Relaxed structures: Im-3m Li(110) on C2/m Ni3Sn4(100)

15 cells of Li(110) on 6 of Ni3Sn4(100), with [001] along [001]; the film is strained by −0.2% and −1.3% in the plane and +0.3% along its normal. The learned potential PET-MAD placed the film on the substrate, for up to three pairs of terminations. DFT then relaxed up to 6 Å on each side of the interface, with the rest of the substrate held and the rest of the film rigid, and the same atoms of each slab alone.

The interface (Li75Ni36Sn48), relaxed in r2SCAN+rVV10:
159
Lattice="0 10.401 0 -12.1219 -5.2005 0 0 0 34.56" pbc="T T F"
Sn -10.104 0.593 6.879
Sn -6.063 0.593 6.879
Sn -2.023 0.593 6.879
Sn -10.104 5.794 6.879
Sn -6.063 5.794 6.879
Sn -2.023 5.794 6.879
Sn -8.085 -1.618 7.814
Sn -4.044 -1.618 7.814
Sn -8.085 3.583 7.814
Sn -4.044 3.583 7.814
Sn -0.004 3.583 7.814
Sn -0.004 8.783 7.814
Ni -8.085 1.033 8.597
Ni -4.044 1.033 8.597
Ni -0.004 1.033 8.597
Ni -8.085 6.234 8.597
Ni -4.044 6.234 8.597
Ni -0.004 6.234 8.597
Ni -10.102 -0.489 9.33
Ni -6.061 -0.489 9.33
Ni -2.021 -0.489 9.33
Ni -10.102 4.712 9.33
Ni -6.061 4.712 9.33
Ni -2.021 4.712 9.33
Sn -10.104 -3.054 9.777
Sn -10.104 2.146 9.777
Sn -6.064 2.146 9.777
Sn -2.023 2.146 9.777
Sn -6.064 7.347 9.777
Sn -2.023 7.347 9.777
Sn -8.082 -0.214 10.946
Sn -4.042 -0.214 10.946
Sn -8.082 4.986 10.946
Sn -4.042 4.986 10.946
Sn -0.001 4.986 10.946
Sn -0.001 10.187 10.946
Ni -10.102 -1.579 11.823
Ni -6.062 -1.579 11.823
Ni -10.102 3.622 11.823
Ni -6.062 3.622 11.823
Ni -2.021 3.622 11.823
Ni -2.021 8.822 11.823
Sn -12.105 -2.982 12.676
Sn -8.088 -2.978 12.67
Sn -12.112 2.223 12.657
Sn -8.067 2.221 12.66
Sn -4.029 2.22 12.668
Sn -4.029 7.427 12.654
Sn -10.088 -0.075 13.83
Sn -6.035 -0.056 13.818
Sn -2.013 -0.063 13.837
Sn -10.097 5.137 13.832
Sn -6.071 5.142 13.816
Sn -2.007 5.144 13.805
Ni -10.096 2.558 14.337
Ni -6.047 7.762 14.323
Ni -10.088 -2.629 14.422
Ni -6.051 2.569 14.372
Ni -2.011 2.557 14.372
Ni -2.009 7.776 14.352
Ni -4.03 6.292 15.047
Ni -12.101 -4.142 15.084
Ni -8.072 1.072 15.057
Ni -4.037 1.078 15.101
Ni -8.08 6.267 15.079
Ni -0.002 6.264 15.056
Sn -4.029 3.721 15.648
Sn -7.999 -1.503 15.697
Sn -4.045 -1.502 15.748
Sn -12.109 3.674 15.737
Sn -8.095 3.676 15.713
Sn -0.017 3.682 15.692
Sn -10.127 1.362 16.73
Sn -2.016 6.543 16.745
Sn -6.049 6.587 16.736
Sn -10.076 -3.961 16.832
Sn -6.083 1.259 16.789
Sn -1.992 1.259 16.789
Li -10.109 -1.304 17.472
Li -2.008 3.885 17.641
Ni -12.119 -5.17 17.698
Ni -8.128 0.066 17.68
Ni -4.049 0.064 17.733
Li -6.039 3.894 17.656
Ni -8.011 5.243 17.689
Ni -0.022 5.234 17.73
Ni -4.045 5.253 17.675
Li -10.08 3.937 17.946
Li -2.032 9.146 17.922
Li -6.082 -1.191 18.136
Li -4.002 2.518 18.099
Li -8.123 -2.598 18.301
Li -12.053 -2.749 18.362
Li -12.119 2.544 18.421
Li -8.081 2.505 18.367
Li -4.042 7.737 18.357
Li -10.191 0.623 19.224
Li -2.131 5.889 19.303
Li -6.025 5.993 19.271
Li -2.299 1.007 19.638
Li -5.837 1.352 19.615
Li -9.391 5.951 19.768
Li -4.108 3.869 20.281
Li -11.916 5.076 20.298
Li -10.32 -1.758 20.449
Li -4.4 -0.732 20.425
Li -8.018 0.124 20.416
Li -1.056 3.728 20.441
Li -7.264 4.194 20.469
Li -1.838 8.443 20.646
Li -9.814 2.98 20.708
Li -6.993 -2.39 20.811
Li -12.085 1.071 20.844
Li -4.114 6.583 20.916
Li -11.676 -3.972 23.01
Li -9.252 -2.239 23.01
Li -11.676 -0.505 23.01
Li -6.828 -0.505 23.01
Li -1.979 -0.505 23.01
Li -9.252 1.228 23.01
Li -4.403 1.228 23.01
Li -11.676 2.962 23.01
Li -6.828 2.962 23.01
Li -1.979 2.962 23.01
Li -9.252 4.695 23.01
Li -4.403 4.695 23.01
Li -6.828 6.429 23.01
Li -1.979 6.429 23.01
Li -4.403 8.162 23.01
Li -9.255 -3.969 25.43
Li -11.679 -2.235 25.43
Li -6.831 -2.235 25.43
Li -9.255 -0.502 25.43
Li -4.406 -0.502 25.43
Li -11.679 1.232 25.43
Li -6.831 1.232 25.43
Li -1.982 1.232 25.43
Li -9.255 2.965 25.43
Li -4.406 2.965 25.43
Li -11.679 4.699 25.43
Li -6.831 4.699 25.43
Li -1.982 4.699 25.43
Li -4.406 6.432 25.43
Li -1.982 8.166 25.43
Li -11.688 -3.966 27.796
Li -9.263 -2.233 27.796
Li -11.688 -0.499 27.796
Li -6.839 -0.499 27.796
Li -1.99 -0.499 27.796
Li -9.263 1.234 27.796
Li -4.415 1.234 27.796
Li -11.688 2.968 27.796
Li -6.839 2.968 27.796
Li -1.99 2.968 27.796
Li -9.263 4.701 27.796
Li -4.415 4.701 27.796
Li -6.839 6.435 27.796
Li -1.99 6.435 27.796
Li -4.415 8.168 27.796

The strained slab of Im-3m Li(110) alone (Li75), relaxed in r2SCAN+rVV10:
75
Lattice="0 10.401 0 -12.1219 -5.2005 0 0 0 23.04" pbc="T T F"
Li -11.676 -3.997 6.737
Li -9.252 -2.263 6.737
Li -11.676 -0.53 6.737
Li -6.827 -0.53 6.737
Li -1.978 -0.53 6.737
Li -9.252 1.204 6.737
Li -4.403 1.204 6.737
Li -11.676 2.937 6.737
Li -6.827 2.937 6.737
Li -1.978 2.937 6.737
Li -9.252 4.671 6.737
Li -4.403 4.671 6.737
Li -6.827 6.404 6.737
Li -1.978 6.404 6.737
Li -4.403 8.138 6.737
Li -11.667 -2.266 9.101
Li -6.818 -2.266 9.101
Li -9.243 -0.532 9.101
Li -4.394 -0.532 9.101
Li -11.667 1.201 9.101
Li -6.818 1.201 9.101
Li -1.97 1.201 9.101
Li -9.243 2.935 9.101
Li -4.394 2.935 9.101
Li -11.667 4.668 9.101
Li -6.818 4.668 9.101
Li -1.97 4.668 9.101
Li -9.243 6.402 9.101
Li -4.394 6.402 9.101
Li -1.97 8.135 9.101
Li -11.663 -4.003 11.517
Li -9.239 -2.27 11.517
Li -11.663 -0.536 11.517
Li -6.815 -0.536 11.517
Li -1.966 -0.536 11.517
Li -9.239 1.197 11.517
Li -4.39 1.197 11.517
Li -11.663 2.931 11.517
Li -6.815 2.931 11.517
Li -1.966 2.931 11.517
Li -9.239 4.664 11.517
Li -4.39 4.664 11.517
Li -6.815 6.398 11.517
Li -1.966 6.398 11.517
Li -4.39 8.131 11.517
Li -11.666 -2.267 13.937
Li -6.817 -2.267 13.937
Li -9.242 -0.533 13.937
Li -4.393 -0.533 13.937
Li -11.666 1.2 13.937
Li -6.817 1.2 13.937
Li -1.969 1.2 13.937
Li -9.242 2.934 13.937
Li -4.393 2.934 13.937
Li -11.666 4.668 13.937
Li -6.817 4.668 13.937
Li -1.969 4.668 13.937
Li -9.242 6.401 13.937
Li -4.393 6.401 13.937
Li -1.969 8.134 13.937
Li -11.675 -3.998 16.303
Li -9.25 -2.264 16.303
Li -11.675 -0.531 16.303
Li -6.826 -0.531 16.303
Li -1.977 -0.531 16.303
Li -9.25 1.203 16.303
Li -4.402 1.203 16.303
Li -11.675 2.936 16.303
Li -6.826 2.936 16.303
Li -1.977 2.936 16.303
Li -9.25 4.67 16.303
Li -4.402 4.67 16.303
Li -6.826 6.403 16.303
Li -1.977 6.403 16.303
Li -4.402 8.137 16.303

The interface (Li75Ni36Sn48), relaxed in r2SCAN+rVV10:
159
Lattice="0 10.401 0 -12.1219 -5.2005 0 0 0 34.56" pbc="T T F"
Sn -8.084 -1.448 6.724
Sn -4.043 -1.448 6.724
Sn -8.084 3.753 6.724
Sn -4.043 3.753 6.724
Sn -0.003 3.752 6.724
Sn -0.003 8.953 6.724
Ni -8.081 1.063 7.508
Ni -4.041 1.063 7.508
Ni 0 1.063 7.508
Ni -8.081 6.263 7.508
Ni -4.041 6.263 7.508
Ni 0 6.263 7.508
Ni -10.104 -0.425 8.18
Ni -6.063 -0.425 8.18
Ni -2.022 -0.425 8.18
Ni -10.104 4.776 8.18
Ni -6.063 4.776 8.18
Ni -2.022 4.776 8.18
Sn -10.104 -2.995 8.476
Sn -10.104 2.205 8.476
Sn -6.063 2.206 8.476
Sn -2.022 2.205 8.476
Sn -6.063 7.406 8.476
Sn -2.022 7.406 8.476
Sn -8.082 -0.211 9.794
Sn -4.041 -0.211 9.794
Sn -8.082 4.99 9.794
Sn -4.041 4.99 9.794
Sn -0.001 4.99 9.794
Sn -0.001 10.19 9.794
Ni -10.101 -1.59 10.628
Ni -6.061 -1.59 10.628
Ni -10.101 3.611 10.628
Ni -6.061 3.611 10.628
Ni -2.02 3.611 10.628
Ni -2.02 8.811 10.628
Sn -8.081 -2.981 11.436
Sn -8.081 2.22 11.436
Sn -4.041 2.22 11.436
Sn 0 2.22 11.436
Sn -4.041 7.42 11.436
Sn 0 7.421 11.436
Sn -10.104 -0.055 12.608
Sn -6.058 -0.06 12.611
Sn -2.011 -0.052 12.619
Sn -2.039 5.144 12.623
Sn -10.098 5.168 12.612
Sn -6.048 5.156 12.622
Ni -10.093 -2.661 13.116
Ni -10.102 2.538 13.098
Ni -6.054 2.531 13.096
Ni -2.026 2.536 13.135
Ni -6.059 7.736 13.123
Ni -2.03 7.732 13.13
Ni -8.073 1.058 13.927
Ni -4.026 1.057 13.929
Ni -12.091 -4.097 14.011
Ni -8.06 6.286 13.968
Ni -4.058 6.277 13.994
Ni -0.011 6.283 13.95
Sn -12.12 -1.51 14.433
Sn -12.111 3.714 14.402
Sn -8.08 3.688 14.367
Sn -4.058 3.675 14.449
Sn -8.08 -1.538 14.459
Sn -4.045 -1.54 14.463
Sn -10.095 1.264 15.529
Sn -6.046 1.316 15.535
Sn -2.044 1.332 15.595
Sn -2.035 6.491 15.601
Sn -10.03 -3.888 15.652
Sn -6.083 6.55 15.674
Ni -8.06 0.019 16.422
Ni -8.05 5.08 16.43
Ni -12.081 -0.059 16.481
Ni -4.1 -0.018 16.456
Ni -4.036 5.121 16.488
Ni -0.02 10.339 16.498
Li -11.982 2.582 16.839
Li -8.074 2.583 16.802
Li -12.079 -2.798 17.012
Li -4.175 2.577 17.121
Sn -2.123 9.102 17.337
Sn -9.959 -1.322 17.443
Sn -6.164 -1.297 17.511
Sn -2.013 3.998 17.55
Li -4.193 7.314 17.59
Sn -10.062 4.408 17.86
Li -8.087 -3.408 17.957
Sn -6.055 4.508 17.986
Li -10.267 1.407 18.33
Li -6.047 1.395 18.345
Li -1.616 6.557 18.346
Li -1.997 1.293 18.384
Li -11.993 -0.673 19.023
Li -4.037 -0.448 18.968
Li -8.136 -0.103 18.972
Li -0.236 9.293 19.125
Li -8.093 3.208 19.158
Li -3.705 4.933 19.543
Li -11.037 -3.673 19.678
Li -5.903 6.914 20.115
Li -8.446 5.365 20.62
Li -3.117 8.109 20.643
Li -8.674 -2.099 20.739
Li -1.546 3.3 20.692
Li -6.021 -0.595 20.79
Li -4.035 1.668 20.813
Li -10.43 3.249 20.766
Li -5.95 3.686 20.758
Li -10.369 0.028 21.002
Li -0.708 6.715 20.962
Li -1.546 0.065 21.064
Li -7.922 1.545 21.188
Li -10.742 -1.872 23.222
Li -5.893 -1.872 23.222
Li -8.318 -0.138 23.222
Li -3.469 -0.138 23.222
Li -10.742 1.595 23.222
Li -5.893 1.595 23.222
Li -1.044 1.595 23.222
Li -8.318 3.329 23.222
Li -3.469 3.329 23.222
Li -10.742 5.062 23.222
Li -5.893 5.062 23.222
Li -1.044 5.062 23.222
Li -8.318 6.796 23.222
Li -3.469 6.796 23.222
Li -1.044 8.529 23.222
Li -10.745 -3.602 25.643
Li -8.32 -1.869 25.643
Li -10.745 -0.135 25.643
Li -5.896 -0.135 25.643
Li -1.047 -0.135 25.643
Li -8.32 1.598 25.643
Li -3.472 1.598 25.643
Li -10.745 3.332 25.643
Li -5.896 3.332 25.643
Li -1.047 3.332 25.643
Li -8.32 5.065 25.643
Li -3.472 5.065 25.643
Li -5.896 6.799 25.643
Li -1.047 6.799 25.643
Li -3.472 8.532 25.643
Li -10.753 -1.866 28.008
Li -5.904 -1.866 28.008
Li -8.329 -0.133 28.008
Li -3.48 -0.133 28.008
Li -10.753 1.601 28.008
Li -5.904 1.601 28.008
Li -1.056 1.601 28.008
Li -8.329 3.334 28.008
Li -3.48 3.334 28.008
Li -10.753 5.068 28.008
Li -5.904 5.068 28.008
Li -1.056 5.068 28.008
Li -8.329 6.801 28.008
Li -3.48 6.801 28.008
Li -1.056 8.535 28.008

The interface (Li75Ni36Sn48), relaxed in r2SCAN+rVV10:
159
Lattice="0 10.401 0 -12.1219 -5.2005 0 0 0 35.84" pbc="T T F"
Sn -10.103 -1.94 7.043
Sn -6.062 -1.94 7.043
Sn -10.103 3.26 7.043
Sn -6.062 3.26 7.043
Sn -2.022 3.26 7.043
Sn -2.022 8.461 7.043
Ni -8.083 -3.148 7.959
Ni -8.083 2.052 7.959
Ni -4.043 2.052 7.959
Ni -0.002 2.052 7.959
Ni -4.043 7.253 7.959
Ni -0.002 7.253 7.959
Sn -10.102 0.588 8.624
Sn -6.061 0.588 8.624
Sn -2.021 0.588 8.624
Sn -10.102 5.788 8.624
Sn -6.061 5.788 8.624
Sn -2.021 5.788 8.624
Sn -8.082 -1.603 9.839
Sn -4.042 -1.603 9.839
Sn -8.082 3.597 9.839
Sn -4.042 3.597 9.839
Sn -0.001 3.597 9.839
Sn -0.001 8.798 9.839
Ni -8.083 0.982 10.384
Ni -4.043 0.982 10.384
Ni -0.002 0.982 10.384
Ni -8.083 6.182 10.384
Ni -4.043 6.183 10.384
Ni -0.002 6.183 10.384
Ni -10.102 -0.49 11.153
Ni -6.062 -0.49 11.153
Ni -2.021 -0.49 11.153
Ni -10.102 4.711 11.153
Ni -6.062 4.711 11.153
Ni -2.021 4.711 11.153
Sn -10.105 -3.096 11.668
Sn -10.105 2.104 11.668
Sn -6.064 2.104 11.668
Sn -2.023 2.104 11.668
Sn -6.064 7.305 11.668
Sn -2.023 7.305 11.668
Sn -8.076 -0.151 12.84
Sn -4.032 -0.171 12.841
Sn -8.077 5.024 12.836
Sn -4.044 5.044 12.844
Sn -0.002 5.031 12.828
Sn -0.004 10.248 12.844
Ni -10.104 -1.568 13.643
Ni -2.015 3.639 13.649
Ni -6.054 -1.552 13.667
Ni -10.099 3.629 13.655
Ni -6.053 3.638 13.666
Ni -2.013 8.846 13.695
Sn -12.103 -2.931 14.536
Sn -8.083 -2.902 14.465
Sn -12.116 2.294 14.502
Sn -8.085 2.276 14.541
Sn -4.023 2.25 14.495
Sn -4.039 7.479 14.54
Sn -10.097 -0.132 15.674
Sn -10.136 5.05 15.713
Sn -2.04 5.101 15.703
Sn -6.068 -0.102 15.769
Sn -1.95 -0.114 15.834
Sn -6.044 5.091 15.757
Ni -6.023 2.548 16.134
Ni -2.003 2.543 16.12
Ni -6.076 7.734 16.2
Ni -10.124 -2.659 16.274
Ni -10.082 2.507 16.276
Ni -2.027 7.728 16.252
Ni -8.136 6.233 16.636
Ni -12.11 1.008 16.685
Ni -8.117 0.991 16.848
Ni -4.013 1.01 16.805
Ni -12.038 -4.155 16.909
Ni -4.048 6.2 16.866
Sn -8.098 -1.6 17.599
Sn -4.082 -1.639 17.618
Sn -12.088 3.522 17.65
Sn -3.934 3.578 17.639
Sn -7.965 3.5 17.654
Sn -0.146 3.597 17.713
Li -10.35 0.449 18.282
Li -6.006 1.369 18.287
Li -2.019 1.488 18.343
Li -9.694 5.511 18.407
Li -1.694 6.012 18.381
Li -6.552 6.296 18.376
Li -10.162 -2.486 19.146
Li -10.037 2.875 19.359
Li -4.088 6.369 19.418
Li -2.037 8.579 19.435
Li -6.151 -1.617 19.499
Li -0.006 0.358 19.53
Li -4.017 0.326 19.615
Li -8.126 0.59 19.571
Li -5.835 3.819 19.56
Li -2.503 3.588 20.334
Li -11.904 -0.147 20.57
Li -7.617 3.261 21.52
Li -11.988 3.363 21.486
Li -7.042 6.712 21.513
Li -12.091 -3.001 21.613
Li -9.167 -1.587 21.603
Li -9.799 5.396 21.615
Li -4.612 1.987 21.744
Li -4.306 8.486 21.653
Li -2.105 0.148 21.813
Li -2.012 6.61 21.783
Li -6.657 0.074 21.88
Li -9.805 1.405 21.892
Li -4.665 5.159 21.9
Li -9.466 -3.479 24.142
Li -11.89 -1.746 24.142
Li -7.042 -1.746 24.142
Li -9.466 -0.012 24.142
Li -4.617 -0.012 24.142
Li -11.89 1.721 24.142
Li -7.042 1.721 24.142
Li -2.193 1.721 24.142
Li -9.466 3.455 24.142
Li -4.617 3.455 24.142
Li -11.89 5.188 24.142
Li -7.042 5.188 24.142
Li -2.193 5.188 24.142
Li -4.617 6.922 24.142
Li -2.193 8.655 24.142
Li -11.893 -3.476 26.562
Li -9.469 -1.742 26.562
Li -4.62 -1.743 26.562
Li -11.893 -0.009 26.562
Li -7.045 -0.009 26.562
Li -2.196 -0.009 26.562
Li -9.469 1.725 26.562
Li -4.62 1.725 26.562
Li -11.893 3.458 26.562
Li -7.045 3.458 26.562
Li -2.196 3.458 26.562
Li -9.469 5.192 26.562
Li -4.62 5.191 26.562
Li -7.045 6.925 26.562
Li -2.196 6.925 26.562
Li -9.477 -3.474 28.928
Li -11.902 -1.74 28.928
Li -7.053 -1.74 28.928
Li -9.477 -0.007 28.928
Li -4.629 -0.007 28.928
Li -11.902 1.727 28.928
Li -7.053 1.727 28.928
Li -2.204 1.727 28.928
Li -9.477 3.46 28.928
Li -4.629 3.46 28.928
Li -11.902 5.194 28.928
Li -7.053 5.194 28.928
Li -2.204 5.194 28.928
Li -4.629 6.927 28.928
Li -2.204 8.661 28.928
